Relaxed point defects in Sr3AsI3 (I4132)

Each is one defect in a periodic cell, named by the atoms that it adds and removes. Nearby atoms may have rearranged, and its site needn't be the most stable one. Unless it was free, the lattice is the bulk crystal's, which may come from another functional.

Rb in place of one Sr atom (As8I24RbSr23, charge +1), relaxed in r2SCAN:
56
Lattice="0 0 -13.104 0 13.104 0 13.104 0 0" pbc="T T T"
Sr 1.633 11.146 -11.798
I 1.675 7.924 -11.656
I 11.373 11.328 -11.743
Sr 8.366 4.828 -11.592
I 4.998 11.187 -11.611
Sr 4.843 1.394 -11.458
I 8.104 8.145 -11.505
I 8.217 1.496 -11.372
As 11.511 4.785 -11.399
Sr 11.404 7.928 -11.363
Sr 11.593 1.662 -11.26
I 4.865 4.755 -11.308
Sr 1.457 4.622 -11.225
As 1.656 0.92 -10.887
As 1.62 12.053 -8.917
Sr 1.416 8.652 -8.425
Sr 11.536 11.483 -8.435
Sr 11.443 5.187 -8.31
I 4.844 8.337 -8.34
As 11.466 8.358 -8.288
I 8.162 11.562 -8.339
I 8.122 4.967 -8.169
Sr 4.789 11.673 -8.174
I 5.216 1.791 -8.097
I 1.691 5.439 -8.088
Sr 8.341 8.262 -8.074
I 11.175 1.74 -8.039
Rb 1.648 2.09 -7.75
Sr 11.284 8.297 -5.162
Sr 1.819 11.716 -5.218
I 1.623 8.442 -5.129
As 4.871 11.538 -5.051
I 11.516 11.626 -5.076
As 8.18 8.234 -4.964
Sr 5.075 8.41 -5.02
Sr 8.014 11.344 -5.006
I 8.261 1.662 -4.865
I 4.835 4.937 -4.88
I 11.546 4.956 -4.895
Sr 8.191 5.108 -4.723
Sr 4.941 1.524 -4.649
I 1.586 1.752 -4.403
I 1.593 11.286 -1.917
Sr 4.971 11.576 -1.907
Sr 8.189 7.986 -1.845
I 4.84 8.143 -1.689
I 11.538 8.144 -1.69
I 8.276 11.432 -1.69
Sr 8.04 1.758 -1.569
As 8.2 4.868 -1.597
As 4.915 1.547 -1.479
I 11.535 1.492 -1.492
Sr 5.098 4.672 -1.536
I 1.655 4.717 -1.393
Sr 11.304 4.814 -1.423
Sr 1.86 1.415 -1.187

Rb in place of one Sr atom (As8I24RbSr23, charge +3), relaxed in r2SCAN:
56
Lattice="0 0 -13.104 0 13.104 0 13.104 0 0" pbc="T T T"
As 2.319 1.547 -12.252
Sr 1.67 4.724 -11.748
Sr 11.651 1.97 -11.622
Sr 8.481 5.084 -11.59
I 1.939 8.09 -11.632
I 11.461 11.703 -11.596
As 11.656 5.025 -11.518
Sr 1.637 11.429 -11.505
Sr 11.742 8.173 -11.38
I 8.419 8.402 -11.355
I 8.374 1.694 -11.322
I 5.072 4.963 -11.261
Sr 5.132 1.612 -11.181
I 4.916 11.34 -11.223
Rb 1.638 1.152 -8.671
I 1.875 4.63 -8.386
Sr 11.749 5.154 -8.432
I 11.317 1.885 -8.325
As 0.951 10.677 -8.288
I 8.444 5.089 -8.172
Sr 1.972 7.837 -8.248
I 5.205 8.06 -8.157
As 12.136 8.782 -8.227
Sr 11.243 11.749 -8.218
I 8.001 11.606 -8.132
I 5.063 1.5 -7.942
Sr 8.504 8.356 -7.935
Sr 4.727 11.308 -7.856
I 1.395 1.446 -5.195
Sr 1.602 11.185 -5.107
I 11.521 5.011 -5.005
Sr 11.395 8.352 -5.014
I 1.729 7.904 -4.906
As 8.264 8.255 -4.878
I 11.306 11.67 -4.865
I 4.858 4.82 -4.822
Sr 5.118 8.288 -4.79
As 4.721 11.412 -4.802
Sr 4.626 1.394 -4.672
I 7.93 1.652 -4.734
Sr 8.19 5.124 -4.701
Sr 7.895 11.34 -4.741
Sr 1.3 1.581 -1.989
I 1.546 4.923 -1.926
I 11.172 1.672 -1.765
Sr 8.188 8.084 -1.742
I 1.331 11.301 -1.741
Sr 4.634 11.546 -1.656
As 8.113 4.95 -1.571
I 11.503 8.347 -1.642
Sr 7.873 1.891 -1.467
Sr 4.981 4.81 -1.477
Sr 11.259 5.038 -1.537
I 4.871 8.181 -1.48
I 7.956 11.578 -1.424
As 4.24 1.595 -1.044

Rb in place of one Sr atom (As8I24RbSr23, charge +2, atomic moments summing to 0.4 μB), relaxed in r2SCAN:
56
Lattice="0 0 -13.104 0 13.104 0 13.104 0 0" pbc="T T T"
Sr 1.623 11.086 -11.861
I 11.389 11.358 -11.732
Sr 8.36 4.848 -11.601
I 1.678 7.928 -11.644
I 4.972 11.203 -11.576
Sr 4.923 1.405 -11.468
I 8.091 8.156 -11.506
I 8.228 1.502 -11.365
As 11.517 4.79 -11.398
Sr 11.382 7.938 -11.372
Sr 11.531 1.707 -11.255
I 4.852 4.736 -11.3
Sr 1.455 4.708 -11.242
As 1.658 0.828 -10.772
As 1.623 12.179 -9.016
Sr 1.393 8.591 -8.397
Sr 11.456 11.464 -8.431
Sr 11.431 5.191 -8.304
I 4.809 8.378 -8.339
As 11.459 8.374 -8.293
I 8.154 11.568 -8.33
I 8.119 4.963 -8.181
I 5.211 1.786 -8.106
I 1.69 5.441 -8.09
Sr 8.318 8.25 -8.073
Sr 4.853 11.683 -8.121
I 11.199 1.723 -8.037
Rb 1.665 2.147 -7.7
Sr 11.272 8.297 -5.151
I 1.612 8.448 -5.117
I 11.533 11.633 -5.102
Sr 1.826 11.706 -5.13
As 8.171 8.233 -4.969
Sr 5.068 8.397 -5.009
Sr 8.022 11.336 -4.982
As 4.866 11.543 -5.039
I 8.265 1.651 -4.865
I 4.835 4.93 -4.873
I 11.545 4.96 -4.904
Sr 8.19 5.104 -4.728
Sr 4.954 1.531 -4.638
I 1.59 1.756 -4.404
Sr 8.189 7.982 -1.85
I 1.592 11.303 -1.912
Sr 4.993 11.568 -1.889
I 4.839 8.151 -1.679
I 11.537 8.153 -1.683
I 8.286 11.431 -1.676
Sr 8.061 1.76 -1.579
As 8.208 4.863 -1.598
As 4.919 1.544 -1.456
I 11.566 1.491 -1.46
Sr 5.108 4.685 -1.534
I 1.663 4.73 -1.397
Sr 11.31 4.822 -1.439
Sr 1.879 1.448 -1.25

Rb in place of one Sr atom (As16I48RbSr47, charge -1), relaxed in r2SCAN:
112
Lattice="-13.104 -13.104 0 -13.104 0 -13.104 0 -13.104 -13.104" pbc="T T T"
As -24.567 -24.527 -24.699
I -18.066 -17.957 -24.568
I -14.791 -14.733 -24.61
I -21.277 -21.215 -24.516
I -20.997 -24.571 -21.279
I -18.073 -21.325 -21.289
I -24.506 -21.044 -21.285
I -21.293 -18.032 -21.333
As -14.763 -18.009 -21.284
Sr -14.533 -14.872 -21.275
As -11.469 -14.871 -21.251
I -18.039 -14.693 -21.329
I -15.035 -11.449 -21.294
Rb -11.464 -11.445 -21.273
Sr -17.846 -18.002 -21.112
Sr -14.919 -18.005 -18.194
Sr -11.302 -14.756 -18.188
I -21.352 -21.284 -18.058
I -17.963 -11.465 -18.05
I -17.962 -24.569 -18.044
I -14.697 -21.334 -18.018
I -24.58 -18.039 -17.955
As -18.025 -18.014 -18.01
Sr -21.125 -17.833 -18.009
Sr -18.195 -14.914 -18.009
As -21.297 -14.731 -17.999
As -8.19 -14.749 -17.99
I -14.685 -8.23 -18.008
I -11.472 -18.091 -17.932
I -14.757 -14.686 -17.94
Sr -8.208 -11.648 -17.85
Sr -18.022 -21.117 -17.839
I -11.531 -11.456 -17.768
Sr -18.018 -18.189 -14.913
Sr -21.303 -14.55 -14.891
Sr -8.191 -14.559 -14.902
I -14.756 -24.604 -14.801
I -11.461 -21.208 -14.815
I -14.74 -11.506 -14.754
I -11.462 -8.126 -14.763
As -18.015 -21.285 -14.739
I -21.342 -18.016 -14.684
I -14.698 -17.956 -14.739
I -8.232 -18.016 -14.682
I -24.616 -14.785 -14.733
I -11.505 -14.796 -14.691
I -17.971 -14.74 -14.682
I -4.863 -14.745 -14.683
As -21.274 -11.456 -14.733
As -8.173 -11.461 -14.72
Sr -18.19 -11.284 -14.726
Sr -5.082 -11.286 -14.733
Sr -8.01 -8.368 -14.734
As -18.011 -8.182 -14.739
I -14.694 -4.856 -14.739
Sr -14.907 -21.287 -14.562
Sr -14.911 -8.181 -14.556
Sr -11.272 -11.466 -14.497
Sr -21.503 -11.447 -11.596
Sr -8.35 -11.449 -11.625
Sr -17.84 -8.18 -11.638
Sr -4.726 -8.186 -11.635
Sr -11.629 -21.464 -11.48
As -14.742 -21.266 -11.473
I -18.068 -17.96 -11.469
I -11.425 -17.968 -11.52
I -21.245 -14.783 -11.46
I -14.792 -14.716 -11.498
Sr -1.42 -11.279 -11.455
As -14.739 -8.172 -11.455
I -11.419 -4.907 -11.51
I -8.14 -14.775 -11.441
I -17.999 -11.499 -11.415
I -4.923 -11.505 -11.423
As -11.459 -11.439 -11.415
Sr -14.563 -11.266 -11.443
Sr -11.638 -8.336 -11.445
I -8.186 -8.123 -11.407
Sr -14.741 -18.178 -11.283
Sr -11.466 -14.539 -11.263
Sr -14.733 -5.062 -11.274
Sr -11.466 -1.384 -11.212
Sr -14.755 -7.99 -8.357
Sr -1.62 -8.021 -8.371
Sr -11.465 -11.612 -8.336
As -14.759 -17.996 -8.185
Sr -11.66 -17.773 -8.19
Sr -14.583 -14.902 -8.172
I -18.013 -14.7 -8.226
As -11.472 -14.692 -8.163
I -8.132 -11.395 -8.17
I -4.968 -8.217 -8.184
I -8.175 -4.974 -8.225
Sr -11.644 -4.773 -8.173
I -14.799 -11.449 -8.121
I -11.426 -8.198 -8.114
Sr -8.368 -14.719 -7.99
Sr -4.745 -4.906 -8.01
Sr -8.409 -1.626 -8.003
Sr -11.294 -14.721 -5.06
Sr -1.819 -4.906 -5.092
I -8.235 -8.188 -4.954
I -11.51 -11.393 -4.923
As -4.918 -4.911 -4.905
Sr -8.025 -4.734 -4.908
Sr -5.101 -1.808 -4.908
I -14.747 -14.682 -4.848
Sr -8.178 -11.633 -4.713
Sr -4.91 -8.011 -4.736
Sr -4.913 -5.086 -1.81
Sr -8.013 -8.366 -1.626
Sr -11.288 -11.449 -1.497

Rb in place of one Sr atom (As16I48RbSr47, atomic moments summing to 0.5 μB), relaxed in r2SCAN:
112
Lattice="-13.104 -13.104 0 -13.104 0 -13.104 0 -13.104 -13.104" pbc="T T T"
As -24.543 -24.591 -24.652
I -18.072 -17.955 -24.563
I -14.787 -14.729 -24.632
I -21.286 -21.244 -24.492
I -21.02 -24.56 -21.269
I -18.067 -21.31 -21.283
I -24.509 -21.039 -21.269
I -21.298 -18.02 -21.334
As -14.745 -17.976 -21.288
Sr -14.613 -14.851 -21.301
As -11.492 -14.825 -21.313
I -18.046 -14.68 -21.329
I -15.014 -11.444 -21.281
Rb -11.466 -11.41 -21.237
Sr -17.862 -17.994 -21.11
Sr -14.927 -17.987 -18.18
Sr -11.3 -14.722 -18.141
I -17.965 -24.563 -18.033
I -21.354 -21.281 -18.049
I -14.695 -21.316 -18.011
As -18.024 -18.004 -18.009
I -11.476 -18.047 -17.965
Sr -21.133 -17.832 -18.009
Sr -18.2 -14.902 -18.002
As -21.302 -14.722 -17.994
I -14.748 -14.666 -17.966
As -8.203 -14.735 -17.999
I -17.97 -11.457 -18.031
I -14.684 -8.224 -18.007
I -24.581 -18.035 -17.949
Sr -18.027 -21.112 -17.832
Sr -8.202 -11.625 -17.822
I -11.53 -11.44 -17.761
Sr -18.019 -18.184 -14.905
Sr -21.29 -14.571 -14.895
Sr -8.19 -14.556 -14.89
I -14.731 -24.606 -14.776
I -11.46 -21.245 -14.77
I -11.458 -8.125 -14.753
As -18.012 -21.283 -14.73
I -21.344 -18.012 -14.681
I -14.692 -17.955 -14.737
I -8.239 -18.013 -14.678
I -24.623 -14.791 -14.739
I -11.51 -14.794 -14.695
I -17.966 -14.734 -14.677
I -4.867 -14.738 -14.679
As -21.292 -11.462 -14.698
I -14.739 -11.506 -14.744
As -8.174 -11.459 -14.704
Sr -18.175 -11.283 -14.715
Sr -5.084 -11.285 -14.724
Sr -8.013 -8.361 -14.722
As -18.012 -8.182 -14.727
I -14.691 -4.855 -14.734
Sr -14.913 -21.281 -14.557
Sr -14.904 -8.183 -14.555
Sr -11.275 -11.46 -14.486
Sr -21.421 -11.474 -11.572
Sr -8.346 -11.449 -11.607
Sr -17.835 -8.176 -11.625
Sr -4.734 -8.177 -11.626
As -14.73 -21.278 -11.458
I -18.068 -17.956 -11.462
I -11.424 -17.971 -11.52
I -21.244 -14.805 -11.453
I -14.789 -14.715 -11.498
I -11.413 -4.916 -11.513
Sr -11.632 -21.417 -11.446
I -8.142 -14.775 -11.44
I -17.989 -11.505 -11.401
I -4.917 -11.504 -11.411
As -11.455 -11.44 -11.408
Sr -14.558 -11.27 -11.431
Sr -1.478 -11.274 -11.44
Sr -11.63 -8.348 -11.442
As -14.734 -8.168 -11.445
I -8.185 -8.122 -11.395
Sr -14.744 -18.167 -11.279
Sr -11.466 -14.537 -11.261
Sr -14.747 -5.069 -11.293
Sr -11.464 -1.49 -11.315
Sr -14.753 -7.99 -8.35
Sr -11.466 -11.605 -8.328
Sr -1.629 -7.995 -8.349
As -14.76 -17.982 -8.182
Sr -11.66 -17.763 -8.182
Sr -14.587 -14.884 -8.171
I -18.018 -14.686 -8.226
As -11.476 -14.684 -8.163
I -8.137 -11.385 -8.157
I -4.97 -8.207 -8.179
I -8.195 -4.945 -8.227
Sr -11.643 -4.79 -8.188
I -14.793 -11.433 -8.105
I -11.424 -8.175 -8.108
Sr -8.374 -14.708 -7.993
Sr -4.744 -4.897 -8.008
Sr -8.351 -1.613 -7.996
Sr -11.302 -14.72 -5.07
Sr -1.816 -4.896 -5.084
I -11.514 -11.382 -4.899
I -8.241 -8.18 -4.931
As -4.921 -4.903 -4.902
Sr -8.019 -4.729 -4.9
Sr -5.094 -1.799 -4.899
I -14.747 -14.673 -4.843
Sr -8.181 -11.627 -4.712
Sr -4.907 -8.005 -4.73
Sr -4.912 -5.077 -1.804
Sr -8.006 -8.353 -1.604
Sr -11.287 -11.467 -1.513
